Relaxed structures: Pnnm FeP2(101) on F-43m ZnS(110)

2 cells of FeP2(101) on 3 of ZnS(110), with [10-1] along [001]; the film is strained by +1.3% and −4.4% in the plane and +0.5% along its normal. The learned potential PET-MAD placed the film on the substrate, for up to three pairs of terminations. DFT then relaxed up to 6 Å on each side of the interface, with the rest of the substrate held and the rest of the film rigid, and the same atoms of each slab alone.

The interface (40 Fe, 80 P, 30 S and 30 Zn atoms), relaxed in r2SCAN+rVV10:
180
Lattice="0 5.3705 0 -11.3925 0 0 0 0 56" pbc="T T F"
S -7.597 4.121 7.361
S -3.799 4.121 7.361
S -0.002 4.121 7.361
Zn -9.497 3.067 7.927
Zn -5.699 3.067 7.927
Zn -1.902 3.067 7.927
Zn -11.391 5.366 9.302
Zn -7.593 5.366 9.302
Zn -3.796 5.366 9.302
S -9.493 1.343 9.403
S -5.695 1.343 9.403
S -1.898 1.343 9.403
Zn -9.493 2.696 11.309
Zn -5.695 2.696 11.309
Zn -1.898 2.696 11.309
S -11.391 4.047 11.26
S -7.594 4.047 11.26
S -3.796 4.047 11.26
Zn -7.595 0 13.18
Zn -3.797 0 13.18
Zn 0 0 13.18
S -9.494 1.343 13.18
S -5.696 1.343 13.18
S -1.899 1.343 13.18
Zn -9.494 2.685 15.079
Zn -5.696 2.685 15.079
Zn -1.899 2.685 15.079
S -7.595 4.028 15.079
S -3.797 4.028 15.079
S 0 4.028 15.079
Zn -7.595 0 16.978
Zn -3.797 0 16.978
Zn 0 0 16.978
S -9.494 1.343 16.978
S -5.696 1.343 16.978
S -1.899 1.343 16.978
Zn -9.494 2.685 18.876
Zn -5.696 2.685 18.876
Zn -1.899 2.685 18.876
S -7.595 4.028 18.876
S -3.797 4.028 18.876
S 0 4.028 18.876
Zn -3.777 0.067 20.704
S -5.721 1.323 20.754
S -1.854 1.335 20.767
S -9.498 1.359 20.812
Zn -11.377 5.34 20.804
Zn -7.618 5.361 20.792
S -3.764 3.915 22.422
Zn -5.688 2.709 22.614
Zn -1.866 2.625 22.71
Zn -9.493 2.744 22.705
S -7.57 4.026 22.726
S -0.012 4.056 22.755
Zn -3.636 5.046 24.348
S -5.554 1.153 24.381
Zn -7.561 0.042 24.596
S -9.378 1.406 24.576
S -2.086 1.363 24.61
Zn -0.153 5.339 24.708
P -3.677 3.924 26.413
P -4.988 1.286 26.512
P -9.452 3.897 26.692
P -10.737 1.201 26.807
Fe -8.708 1.925 26.93
Fe -2.907 1.906 26.889
Fe -5.706 4.638 26.968
Fe -11.388 4.619 27.055
P -6.557 2.663 27.187
P -0.882 2.691 27.185
P -7.804 5.322 27.195
P -2.149 5.277 27.274
P -3.661 2.576 28.84
P -9.371 2.568 28.931
P -4.975 5.264 28.883
P -10.694 5.249 28.997
Fe -8.584 0.561 29.3
Fe -2.894 0.58 29.299
Fe -5.777 3.248 29.262
Fe -0.064 3.227 29.316
P -6.499 1.249 29.707
P -7.838 3.93 29.743
P -2.162 3.94 29.697
P -0.831 1.256 29.753
P -9.348 1.291 31.285
P -3.654 1.3 31.269
P -10.699 3.972 31.289
P -4.996 3.977 31.261
Fe -5.751 1.977 31.698
Fe -0.054 1.977 31.698
Fe -8.595 4.666 31.695
Fe -2.899 4.666 31.695
P -7.842 2.664 32.109
P -2.146 2.664 32.109
P -6.507 5.353 32.109
P -0.811 5.353 32.109
P -9.352 0.044 33.667
P -3.655 0.044 33.667
P -10.692 2.727 33.672
P -4.996 2.727 33.672
Fe -5.751 0.726 34.084
Fe -0.054 0.726 34.084
Fe -8.595 3.415 34.081
Fe -2.899 3.415 34.081
P -7.842 1.413 34.495
P -2.146 1.413 34.495
P -6.507 4.101 34.495
P -0.811 4.101 34.495
P -10.692 1.475 36.058
P -4.996 1.475 36.058
P -9.352 4.163 36.054
P -3.655 4.163 36.054
Fe -8.595 2.163 36.468
Fe -2.899 2.163 36.468
Fe -5.751 4.845 36.471
Fe -0.054 4.845 36.471
P -7.842 0.161 36.882
P -2.146 0.161 36.882
P -6.507 2.85 36.882
P -0.811 2.85 36.882
P -10.692 0.224 38.445
P -4.996 0.224 38.445
P -9.352 2.912 38.441
P -3.655 2.912 38.441
Fe -8.595 0.912 38.855
Fe -2.899 0.912 38.855
Fe -5.751 3.594 38.858
Fe -0.054 3.594 38.858
P -6.507 1.599 39.268
P -0.811 1.599 39.268
P -7.842 4.28 39.269
P -2.146 4.28 39.269
P -9.352 1.661 40.827
P -3.655 1.661 40.827
P -10.692 4.343 40.831
P -4.996 4.343 40.831
Fe -5.751 2.342 41.244
Fe -0.054 2.342 41.244
Fe -8.595 5.031 41.241
Fe -2.899 5.031 41.241
P -6.507 0.347 41.655
P -0.811 0.347 41.655
P -7.842 3.029 41.655
P -2.146 3.029 41.655
P -9.352 0.409 43.214
P -3.655 0.409 43.214
P -10.692 3.092 43.218
P -4.996 3.092 43.218
Fe -5.751 1.091 43.631
Fe -0.054 1.091 43.631
Fe -8.595 3.78 43.628
Fe -2.899 3.78 43.628
P -7.842 1.778 44.042
P -2.146 1.778 44.042
P -6.507 4.466 44.042
P -0.811 4.466 44.042
P -10.671 1.796 45.598
P -4.974 1.796 45.598
P -9.37 4.482 45.596
P -3.674 4.482 45.596
Fe -8.604 2.503 45.989
Fe -2.908 2.503 45.989
Fe -5.74 5.185 45.99
Fe -0.044 5.185 45.99
P -7.843 0.482 46.407
P -2.147 0.482 46.407
P -6.503 3.165 46.407
P -0.807 3.165 46.407
P -10.652 0.416 48.175
P -4.956 0.416 48.175
P -9.387 3.104 48.171
P -3.691 3.104 48.171
Fe -8.534 1.119 48.31
Fe -2.838 1.119 48.31
Fe -5.808 3.802 48.309
Fe -0.112 3.802 48.309
P -6.543 1.851 48.692
P -0.846 1.851 48.692
P -7.8 4.537 48.685
P -2.103 4.537 48.685

The strained slab of Pnnm FeP2(101) alone (40 Fe and 80 P atoms), relaxed in r2SCAN+rVV10:
120
Lattice="0 5.3705 0 -11.3925 0 0 0 0 35.84" pbc="T T F"
P -10.641 1.228 6.847
P -4.944 1.228 6.847
P -9.394 3.914 6.845
P -3.698 3.914 6.845
Fe -8.657 1.965 7.238
Fe -2.961 1.965 7.239
Fe -11.378 4.649 7.238
Fe -5.682 4.649 7.238
P -6.525 2.657 7.443
P -0.829 2.657 7.442
P -7.815 5.343 7.442
P -2.118 5.343 7.442
P -9.368 2.586 9.161
P -3.672 2.586 9.161
P -10.667 5.27 9.161
P -4.971 5.27 9.161
Fe -8.579 0.565 9.558
Fe -2.883 0.565 9.558
Fe -5.76 3.249 9.559
Fe -0.064 3.249 9.559
P -6.502 1.257 9.983
P -0.805 1.257 9.983
P -7.837 3.943 9.983
P -2.141 3.943 9.983
P -9.347 1.293 11.532
P -3.651 1.293 11.532
P -10.692 3.979 11.534
P -4.995 3.979 11.534
Fe -5.747 1.976 11.957
Fe -0.051 1.976 11.957
Fe -8.592 4.665 11.954
Fe -2.896 4.665 11.954
P -7.839 2.663 12.369
P -2.143 2.663 12.369
P -6.504 5.352 12.368
P -0.808 5.352 12.368
P -9.348 0.043 13.927
P -3.652 0.043 13.927
P -10.689 2.726 13.931
P -4.993 2.726 13.931
Fe -5.747 0.725 14.344
Fe -0.051 0.725 14.344
Fe -8.592 3.414 14.341
Fe -2.896 3.414 14.341
P -7.839 1.412 14.755
P -2.143 1.412 14.755
P -6.504 4.101 14.755
P -0.808 4.101 14.755
P -10.689 1.475 16.318
P -4.993 1.475 16.318
P -9.348 4.163 16.314
P -3.652 4.163 16.314
Fe -8.592 2.163 16.728
Fe -2.896 2.163 16.728
Fe -5.747 4.844 16.731
Fe -0.051 4.844 16.731
P -7.839 0.161 17.142
P -2.143 0.161 17.142
P -6.504 2.849 17.142
P -0.808 2.849 17.142
P -10.689 0.223 18.705
P -4.993 0.223 18.705
P -9.348 2.911 18.701
P -3.652 2.911 18.701
Fe -8.592 0.911 19.114
Fe -2.896 0.911 19.114
Fe -5.747 3.593 19.117
Fe -0.051 3.593 19.117
P -6.504 1.598 19.528
P -0.808 1.598 19.528
P -7.839 4.28 19.529
P -2.143 4.28 19.529
P -9.348 1.66 21.087
P -3.652 1.66 21.087
P -10.689 4.343 21.091
P -4.993 4.343 21.091
Fe -5.747 2.342 21.504
Fe -0.051 2.342 21.504
Fe -8.592 5.031 21.501
Fe -2.896 5.031 21.501
P -6.504 0.347 21.915
P -0.808 0.347 21.915
P -7.839 3.029 21.915
P -2.143 3.029 21.915
P -9.348 0.409 23.474
P -3.652 0.409 23.474
P -10.689 3.091 23.478
P -4.993 3.091 23.478
Fe -5.747 1.09 23.891
Fe -0.051 1.09 23.891
Fe -8.592 3.779 23.888
Fe -2.896 3.779 23.888
P -7.839 1.777 24.302
P -2.143 1.777 24.302
P -6.504 4.466 24.302
P -0.808 4.466 24.302
P -10.668 1.795 25.858
P -4.971 1.795 25.858
P -9.367 4.481 25.856
P -3.67 4.481 25.856
Fe -8.601 2.502 26.249
Fe -2.905 2.502 26.249
Fe -5.737 5.185 26.25
Fe -0.041 5.185 26.25
P -7.84 0.481 26.667
P -2.144 0.481 26.667
P -6.5 3.165 26.667
P -0.804 3.165 26.667
P -10.649 0.416 28.435
P -4.953 0.416 28.435
P -9.384 3.103 28.431
P -3.687 3.103 28.431
Fe -8.531 1.118 28.57
Fe -2.834 1.118 28.57
Fe -5.805 3.801 28.569
Fe -0.108 3.801 28.569
P -7.796 4.537 28.945
P -2.1 4.537 28.945
P -6.539 1.85 28.952
P -0.843 1.85 28.952
